Relaxed surfaces of WAlIr (F-43m)

Miller indices refer to the conventional cell with roughly a = 5.9 Å. A slab's termination, or an adsorbate's site, needn't be the most stable one. Unless it was free, the lattice is the bulk crystal's, which may come from another functional.

A (111) slab (5 Al, 5 Ir and 5 W atoms), relaxed in r2SCAN with the first 7 atoms held:
15
Lattice="4.1794 0 0 -2.0897 3.6194 0 0 0 30.0959" pbc="T T F"
Ir 0 0 11.636
W 0 2.413 12.489
Al 0 0 14.195
Ir 0 2.413 15.048
W 2.09 1.206 15.901
Al 0 2.413 17.607
Ir 2.09 1.206 18.46
Al 0 2.413 7.635
Ir 2.09 1.206 8.325
W 0 0 9.028
Al 2.09 1.206 10.799
W 0 0 19.292
Al 2.09 1.206 21.047
Ir 0 0 21.863
W 0 2.413 22.611

A (311) slab (9 Al, 9 Ir and 9 W atoms), relaxed in r2SCAN with the first 12 atoms held:
27
Lattice="4.1794 0 0 -2.0897 6.9307 0 0 0 30.3332" pbc="T T F"
W 2.09 0.63 12.271
Ir 0 5.04 12.716
Al 0 2.52 13.162
W 2.09 4.41 14.053
Ir 2.09 1.89 14.498
Al 0 6.301 14.944
W 0 1.26 15.835
Ir 2.09 5.671 16.28
Al 2.09 3.15 16.726
W 0 5.04 17.617
Ir 0 2.52 18.062
Al 0 0 18.508
Ir 2.09 0.685 7.515
Al 0 5.213 8.034
W 0 0.066 8.693
Ir 2.09 4.508 9.229
Al 2.09 1.995 9.598
W 0 3.768 10.469
Ir 0 1.28 10.936
Al 2.09 5.694 11.391
W 2.09 1.898 19.406
Ir 0 6.269 19.852
Al 0 3.825 20.406
W 0 1.242 21.025
W 2.09 5.614 21.205
Ir 2.09 2.953 21.629
Al 2.09 0.321 22.384

A (210) slab (20 Al, 20 Ir and 20 W atoms), relaxed in r2SCAN:
60
Lattice="5.9105 0 0 0 13.2163 0 0 0 27.9563" pbc="T T F"
Al 0.991 7.102 8.007
Ir 1.46 4.692 8.1
Ir 4.386 11.295 8.192
Al 0.044 2.729 8.462
Al 2.909 9.23 8.585
W 2.97 2.646 8.749
W 5.834 9.382 8.758
W 4.546 0.658 9.1
Ir 1.508 0.701 9.402
Ir 4.574 7.35 9.42
Al 3.018 5.373 9.909
W 0.025 5.259 9.98
Al 0.09 11.865 10.023
W 2.915 11.872 10.03
Ir 4.423 3.301 10.652
Ir 1.456 9.875 10.703
W 0.015 1.334 11.338
W 2.987 7.913 11.294
Al 2.924 1.339 11.374
Al 0.033 7.913 11.371
Ir 1.509 5.939 11.976
Ir 4.425 12.576 11.982
Al 0.024 3.962 12.642
W 2.981 3.975 12.639
Al 2.963 10.559 12.656
W 5.906 10.577 12.668
Ir 4.444 8.589 13.329
Ir 1.51 1.99 13.352
Al 0.008 -0.001 13.982
W 2.97 0.002 13.994
W 0.015 6.606 13.963
Al 2.964 6.609 13.974
Ir 4.466 4.619 14.604
Ir 1.489 11.236 14.627
W 0.026 2.633 15.317
Al 2.979 2.647 15.315
W 2.951 9.247 15.288
Al 0.007 9.266 15.3
Ir 4.465 0.669 15.981
Ir 1.469 7.249 15.974
W 2.97 5.274 16.618
Al 5.879 5.269 16.582
Al 2.988 11.912 16.585
W 0.031 11.912 16.662
Ir 1.468 3.307 17.304
Ir 4.412 9.949 17.254
Al 3.045 7.959 17.933
W 5.87 7.953 17.926
Al 0.063 1.235 18.047
W 2.98 1.349 17.977
Ir 1.619 12.474 18.536
Ir 4.464 5.908 18.554
W 1.59 5.95 18.856
W 0.015 3.962 19.207
W 2.879 10.442 19.198
Al 5.864 10.594 19.372
Al 2.999 3.879 19.495
Ir 1.431 8.53 19.764
Ir 4.415 1.916 19.857
Al 3.946 12.722 19.949

A (100) slab (10 Al, 10 Ir and 10 W atoms), relaxed in r2SCAN with the first 12 atoms held:
30
Lattice="5.9105 0 0 0 5.9105 0 0 0 28.0386" pbc="T T F"
Al 0 0 11.803
W 2.955 0 11.803
W 0 2.955 11.803
Al 2.955 2.955 11.803
Ir 4.433 1.478 13.28
Ir 1.478 4.433 13.28
W 0 0 14.758
Al 2.955 0 14.758
Al 0 2.955 14.758
W 2.955 2.955 14.758
Ir 1.478 1.478 16.236
Ir 4.433 4.433 16.236
Ir 4.433 1.478 7.54
Ir 1.478 4.433 7.54
Al 2.956 0 8.818
Al 0 2.956 8.818
W 0 0 8.873
W 2.955 2.955 8.873
Ir 1.478 1.478 10.328
Ir 4.433 4.433 10.33
W 2.941 0.014 17.727
W 0.014 2.941 17.727
Al 2.968 2.968 17.697
Al 5.897 5.897 17.697
Ir 4.433 1.478 19.19
Ir 1.478 4.433 19.19
W 0.587 0.587 20.387
W 2.368 2.368 20.387
Al 5.488 3.378 20.583
Al 3.378 5.488 20.583
